Relaxed point defects in Ca3Si2Te6 (P-31c)

Each is one defect in a periodic cell, named by the atoms that it adds and removes. Nearby atoms may have rearranged, and its site needn't be the most stable one. Unless it was free, the lattice is the bulk crystal's, which may come from another functional.

Te in place of one Si atom (Ca18Si11Te37, charge -1, atomic moments summing to 0.5 μB), relaxed in r2SCAN:
66
Lattice="11.1666 6.447 0 0 12.8941 0 0 0 15.7724" pbc="T T T"
Ca 0.002 8.586 0.047
Ca 7.461 8.552 0.033
Si 7.443 12.87 1.136
Si 3.729 6.477 1.172
Te 2.513 4.407 1.921
Te 6.126 6.404 1.938
Te 6.296 10.776 1.914
Te 9.841 12.87 1.89
Te 6.202 14.918 1.905
Te 2.535 8.553 1.965
Te 9.81 8.897 2.025
Te 9.646 16.779 2.037
Te 0.045 12.842 2.079
Te 2.931 13.016 2.092
Ca 0.005 4.41 3.945
Ca 3.838 10.73 3.948
Ca 7.327 17.087 3.942
Te 8.759 6.377 5.928
Te 1.259 10.845 5.935
Te 1.138 2.116 5.957
Te 4.906 4.368 5.987
Te 1.324 6.458 5.983
Te 4.919 8.519 5.984
Te 8.664 10.837 5.966
Te 5.068 12.878 5.977
Te 8.614 14.963 5.982
Si 3.718 6.447 6.744
Si 11.159 6.442 6.693
Si 7.451 12.884 6.773
Ca 3.691 2.134 7.824
Ca 0.004 8.635 7.821
Ca 7.479 8.573 7.811
Ca 3.743 10.757 7.989
Ca 11.14 10.767 7.994
Ca 7.432 17.17 7.985
Si -0.001 0.008 9.062
Si 3.72 6.459 9.1
Si 7.449 12.898 9.127
Te 2.527 4.372 9.841
Te 6.122 6.458 9.847
Te 9.947 8.511 9.847
Te 6.294 10.78 9.85
Te 9.983 17.267 9.839
Te 2.509 8.532 9.851
Te 2.391 12.914 9.851
Te 9.854 12.953 9.868
Te 6.195 14.957 9.859
Ca 3.679 2.17 11.858
Ca 7.445 8.534 11.878
Ca 0.028 8.653 11.877
Te 1.217 2.082 13.819
Te 4.931 4.41 13.769
Te 8.755 6.426 13.841
Te 1.331 6.466 13.792
Te 4.911 8.557 13.832
Te 8.634 10.791 13.772
Te 5.04 12.904 13.774
Te 8.641 14.936 13.774
Te 1.182 10.81 13.885
Si 7.436 12.866 14.542
Si 3.723 6.469 14.577
Si 11.157 6.46 14.805
Ca 0.005 4.303 15.657
Ca 3.722 10.8 15.729
Ca 7.431 17.148 15.682
Ca 3.718 2.2 15.764

Te in place of one Si atom (Ca18Si11Te37, charge -3, atomic moments summing to 0.5 μB), loosely relaxed in r2SCAN:
66
Lattice="11.1666 6.447 0 0 12.8941 0 0 0 15.7724" pbc="T T T"
Ca 7.49 8.614 0.095
Ca 0.009 8.686 0.097
Ca 3.491 11.017 0.093
Si 7.481 12.866 1.141
Si 3.71 6.478 1.186
Te 10.102 8.493 1.617
Te 2.511 4.406 1.924
Te 6.12 6.413 1.903
Te 6.288 10.804 1.936
Te 9.882 12.815 1.873
Te 6.357 15.025 1.859
Te 2.549 8.562 1.951
Te 0.962 11.899 2.044
Te 9.509 16.818 1.951
Te 3.387 13.421 2.245
Ca 11.012 10.52 3.696
Ca 3.677 10.865 3.82
Ca 7.33 4.275 3.896
Te 1.258 6.343 5.916
Te 1.089 2.094 5.97
Te 4.904 4.378 5.981
Te 8.729 6.373 5.955
Te 4.806 8.55 5.956
Te 1.237 10.832 6.008
Te 8.646 10.823 5.969
Te 5.045 12.847 6.012
Te 8.561 14.972 5.976
Si 3.643 6.441 6.694
Si 11.125 6.426 6.724
Si 7.431 12.876 6.773
Ca 3.665 2.136 7.797
Ca 7.398 8.576 7.784
Ca 11.146 15.016 7.781
Ca 11.095 10.737 7.995
Ca 3.704 10.757 8.017
Ca 7.403 17.167 7.997
Si 3.668 6.445 9.054
Si 11.116 6.451 9.082
Si 7.439 12.889 9.129
Te 2.504 4.345 9.816
Te 6.066 6.481 9.814
Te 2.454 8.504 9.825
Te 9.856 8.49 9.845
Te 6.145 14.937 9.844
Te 9.975 17.225 9.81
Te 6.281 10.77 9.851
Te 2.348 12.949 9.851
Te 9.839 12.961 9.878
Ca 3.633 2.172 11.919
Ca 7.353 8.506 11.985
Ca 0.061 8.729 11.96
Te 4.941 4.525 13.665
Te 8.62 10.814 13.736
Te 1.315 6.497 13.806
Te 5.035 12.944 13.809
Te 8.642 14.95 13.757
Te 8.816 6.548 13.889
Te 4.853 8.682 13.932
Te 1.076 10.875 13.883
Te 1.308 1.993 13.976
Si 7.443 12.885 14.543
Si 3.708 6.543 14.591
Si 11.138 6.564 15.309
Ca 0.009 4.274 15.615
Ca 7.457 4.369 15.569
Ca 3.839 2.353 15.739

Te in place of one Ca atom (Ca41Si28Te85, charge +2), relaxed in r2SCAN:
154
Lattice="7.4444 0 -15.7724 3.7222 19.3411 0 18.611 6.447 0" pbc="T T T"
Ca 11.082 2.114 -15.715
Ca 22.3 8.581 -15.684
Ca 14.893 8.679 -15.71
Ca 11.157 15.04 -15.689
Ca 26.078 15.022 -15.686
Ca 18.608 15.073 -15.686
Ca 22.389 21.441 -15.722
Si 11.136 6.402 -14.601
Si 18.581 6.491 -14.605
Si 14.893 12.901 -14.584
Si 22.33 12.891 -14.59
Si 11.15 19.346 -14.584
Si 18.656 19.34 -14.606
Si 26.043 19.328 -14.588
Te 17.292 4.375 -13.926
Te 13.612 6.348 -13.919
Te 17.465 21.514 -13.928
Te 9.952 4.345 -13.812
Te 20.948 6.383 -13.806
Te 10.045 8.507 -13.804
Te 17.394 8.545 -13.813
Te 24.849 8.533 -13.818
Te 13.66 10.841 -13.809
Te 21.107 10.824 -13.819
Te 9.827 12.871 -13.816
Te 17.289 12.893 -13.816
Te 24.731 12.872 -13.821
Te 13.701 14.98 -13.818
Te 21.151 14.984 -13.827
Te 9.941 17.275 -13.818
Te 17.376 17.343 -13.807
Te 24.84 17.253 -13.825
Te 13.551 19.309 -13.811
Te 21.03 19.342 -13.823
Te 24.874 21.427 -13.816
Ca 7.412 4.293 -11.806
Ca 11.161 10.77 -11.794
Ca 18.617 10.773 -11.803
Ca 14.861 17.177 -11.794
Ca 22.345 17.171 -11.809
Ca 26.067 23.622 -11.797
Ca 14.884 4.295 -11.713
Te 8.622 2.089 -9.828
Te 12.369 4.376 -9.815
Te 8.761 6.429 -9.835
Te 16.206 6.439 -9.825
Te 12.35 8.524 -9.839
Te 19.791 8.539 -9.831
Te 8.654 10.817 -9.826
Te 16.105 10.823 -9.83
Te 23.538 10.82 -9.822
Te 12.49 12.877 -9.822
Te 19.935 12.88 -9.815
Te 8.632 14.971 -9.834
Te 16.07 14.981 -9.824
Te 23.517 14.974 -9.828
Te 12.371 17.273 -9.818
Te 19.817 17.265 -9.843
Te 8.764 19.325 -9.829
Te 16.211 19.33 -9.842
Te 23.653 19.322 -9.836
Te 19.794 21.423 -9.819
Te 23.525 23.717 -9.847
Si 11.152 6.452 -9.058
Si 18.611 6.452 -9.064
Si 7.439 12.891 -9.066
Si 14.889 12.891 -9.06
Si 22.333 12.892 -9.053
Si 11.161 19.344 -9.058
Si 18.607 19.329 -9.065
Ca 7.44 8.597 -7.961
Ca 14.885 8.607 -7.952
Ca 22.327 8.593 -7.961
Ca 11.164 15.04 -7.955
Ca 18.606 15.043 -7.953
Ca 14.879 21.48 -7.96
Ca 22.338 21.485 -7.952
Ca 7.437 4.3 -7.802
Ca 14.886 4.305 -7.785
Ca 11.162 10.743 -7.795
Ca 18.61 10.747 -7.791
Ca 7.44 17.181 -7.814
Ca 14.882 17.193 -7.795
Ca 22.32 17.191 -7.813
Si 11.158 6.448 -6.691
Si 18.596 6.444 -6.699
Si 7.444 12.903 -6.701
Si 14.887 12.896 -6.694
Si 22.331 12.898 -6.687
Si 11.156 19.338 -6.692
Si 18.614 19.328 -6.7
Te 6.224 2.071 -5.927
Te 9.98 4.355 -5.933
Te 20.999 6.444 -5.948
Te 6.12 6.469 -5.924
Te 13.555 6.467 -5.928
Te 9.939 8.511 -5.911
Te 17.394 8.515 -5.929
Te 6.241 10.823 -5.945
Te 13.7 10.81 -5.927
Te 21.157 10.806 -5.907
Te 9.839 12.908 -5.929
Te 17.284 12.91 -5.922
Te 6.231 14.97 -5.93
Te 13.672 14.967 -5.927
Te 21.123 14.97 -5.924
Te 9.969 17.254 -5.928
Te 17.421 17.253 -5.927
Te 13.553 19.363 -5.909
Te 21.007 19.353 -5.932
Te 17.404 21.407 -5.95
Te 21.143 23.698 -5.931
Ca 3.699 2.086 -3.992
Ca 7.393 8.649 -3.988
Ca 14.884 8.593 -3.953
Ca 11.16 15.044 -3.959
Ca 18.614 15.043 -3.956
Ca 14.947 21.502 -3.991
Ca 22.331 21.488 -3.948
Te 12.312 8.502 -1.971
Te 19.798 8.522 -1.977
Te 8.639 10.823 -1.97
Te 19.975 12.86 -1.972
Te 12.356 17.319 -1.973
Te 16.21 19.332 -1.981
Te 19.817 21.398 -1.952
Te 12.355 4.343 -1.947
Te 4.961 4.359 -1.911
Te 8.733 6.412 -1.914
Te 16.194 6.468 -1.939
Te 4.944 8.532 -1.934
Te 16.04 10.788 -1.935
Te 5.049 12.914 -1.949
Te 12.487 12.946 -1.938
Te 16.132 14.946 -1.941
Te 8.666 14.97 -1.942
Te 19.791 17.239 -1.938
Te 4.887 17.255 -1.944
Te 8.736 19.358 -1.943
Te 12.338 21.461 -1.92
Si 11.175 6.414 -1.181
Si 18.596 6.446 -1.177
Si 3.738 6.473 -1.177
Si 7.443 12.903 -1.178
Si 14.886 12.894 -1.18
Si 11.118 19.346 -1.182
Si 18.607 19.333 -1.181
Te 7.436 4.299 -0.077
Ca 18.581 10.733 -0.075
Ca 3.715 10.772 -0.068
Ca 11.166 10.774 -0.074
Ca 7.415 17.177 -0.071
Ca 14.901 17.173 -0.084
Ca 18.624 23.623 -0.073

One Ca vacancy (Ca41Si28Te84, charge -2), relaxed in r2SCAN:
153
Lattice="7.4444 0 -15.7724 3.7222 19.3411 0 18.611 6.447 0" pbc="T T T"
Ca 14.89 8.602 -15.698
Ca 26.055 10.742 -15.651
Ca 11.165 15.036 -15.7
Ca 18.603 15.043 -15.696
Ca 22.334 21.49 -15.68
Ca 11.133 2.206 -15.646
Ca 22.399 8.603 -15.639
Ca 26.025 14.983 -15.636
Si 11.17 6.383 -14.59
Si 18.606 6.447 -14.584
Si 14.886 12.896 -14.595
Si 22.387 12.93 -14.594
Si 18.613 19.342 -14.583
Si 26.051 19.347 -14.589
Si 11.108 19.369 -14.593
Te 10.026 8.531 -13.862
Te 21.097 10.868 -13.863
Te 21.142 15.005 -13.852
Te 13.539 19.291 -13.867
Te 17.384 4.38 -13.817
Te 13.587 6.431 -13.842
Te 21.004 6.427 -13.823
Te 17.432 8.545 -13.829
Te 13.664 10.833 -13.834
Te 9.843 12.866 -13.835
Te 17.283 12.872 -13.831
Te 13.707 14.984 -13.834
Te 9.938 17.25 -13.848
Te 17.381 17.276 -13.83
Te 24.836 17.281 -13.825
Te 21.012 19.317 -13.815
Te 17.43 21.427 -13.821
Te 24.875 21.437 -13.817
Te 9.956 4.407 -13.73
Te 24.895 8.516 -13.731
Te 24.702 12.865 -13.728
Ca 14.845 4.307 -11.822
Ca 11.155 10.716 -11.839
Ca 18.643 10.755 -11.837
Ca 14.861 17.221 -11.837
Ca 22.342 17.153 -11.824
Ca 26.079 23.667 -11.823
Te 8.604 2.07 -9.929
Te 8.793 6.416 -9.928
Te 23.537 10.844 -9.927
Te 12.395 4.419 -9.796
Te 16.21 6.42 -9.829
Te 19.793 8.535 -9.839
Te 12.354 8.558 -9.813
Te 8.659 10.824 -9.84
Te 16.111 10.828 -9.84
Te 12.488 12.866 -9.837
Te 19.911 12.875 -9.815
Te 8.617 14.984 -9.828
Te 16.065 14.99 -9.835
Te 23.471 14.973 -9.794
Te 12.398 17.255 -9.805
Te 19.829 17.277 -9.831
Te 8.795 19.287 -9.798
Te 16.212 19.319 -9.832
Te 23.653 19.31 -9.832
Te 19.783 21.437 -9.826
Te 23.552 23.719 -9.833
Si 18.611 6.449 -9.074
Si 11.11 6.484 -9.065
Si 22.329 12.824 -9.067
Si 7.444 12.888 -9.073
Si 14.889 12.895 -9.074
Si 18.608 19.342 -9.068
Si 11.224 19.372 -9.064
Ca 7.438 4.293 -8.008
Ca 7.477 8.536 -8.018
Ca 14.894 8.599 -7.965
Ca 22.369 8.646 -8.012
Ca 11.164 15.036 -7.965
Ca 18.609 15.047 -7.962
Ca 14.822 21.492 -8.019
Ca 22.333 21.487 -7.976
Ca 14.871 4.306 -7.791
Ca 11.156 10.747 -7.804
Ca 18.613 10.741 -7.805
Ca 7.443 17.202 -7.797
Ca 14.897 17.202 -7.796
Ca 22.33 17.183 -7.797
Si 11.159 6.456 -6.705
Si 18.616 6.453 -6.71
Si 7.442 12.883 -6.71
Si 14.888 12.897 -6.709
Si 22.334 12.88 -6.708
Si 11.169 19.35 -6.705
Si 18.603 19.343 -6.704
Te 6.248 2.099 -5.963
Te 9.944 4.368 -5.975
Te 6.136 6.424 -5.975
Te 21.013 6.497 -5.958
Te 6.281 10.781 -5.963
Te 17.362 21.402 -5.96
Te 13.56 6.49 -5.919
Te 9.946 8.526 -5.922
Te 17.391 8.514 -5.938
Te 13.709 10.811 -5.938
Te 21.145 10.798 -5.924
Te 9.839 12.914 -5.932
Te 17.284 12.916 -5.939
Te 6.22 14.95 -5.944
Te 13.674 14.965 -5.938
Te 21.114 14.953 -5.928
Te 17.442 17.248 -5.924
Te 9.988 17.251 -5.929
Te 13.569 19.365 -5.921
Te 21.003 19.374 -5.939
Te 21.161 23.7 -5.949
Ca 7.43 8.565 -3.968
Ca 14.87 21.519 -3.97
Ca 3.724 2.152 -3.942
Ca 14.904 8.623 -3.916
Ca 11.174 15.047 -3.943
Ca 18.633 15.012 -3.916
Ca 22.333 21.497 -3.943
Te 4.909 4.355 -1.961
Te 16.205 6.467 -1.962
Te 4.942 8.503 -1.958
Te 8.616 10.803 -1.959
Te 5.042 12.911 -1.958
Te 12.493 12.919 -1.956
Te 8.66 14.959 -1.955
Te 16.11 14.97 -1.962
Te 4.893 17.251 -1.957
Te 16.205 19.377 -1.954
Te 19.823 21.399 -1.955
Te 12.337 4.355 -1.944
Te 8.775 6.472 -1.946
Te 12.413 8.51 -1.919
Te 19.807 8.545 -1.922
Te 16.114 10.814 -1.914
Te 19.915 12.869 -1.908
Te 19.765 17.231 -1.919
Te 12.34 17.259 -1.944
Te 8.761 19.389 -1.926
Te 12.394 21.406 -1.938
Si 3.717 6.435 -1.176
Si 11.172 6.452 -1.176
Si 18.604 6.456 -1.18
Si 7.441 12.892 -1.188
Si 14.898 12.898 -1.18
Si 11.16 19.347 -1.175
Si 18.601 19.336 -1.181
Ca 7.437 4.297 -0.08
Ca 3.715 10.732 -0.093
Ca 11.167 10.748 -0.09
Ca 7.435 17.2 -0.092
Ca 14.894 17.198 -0.086
Ca 18.606 23.643 -0.084
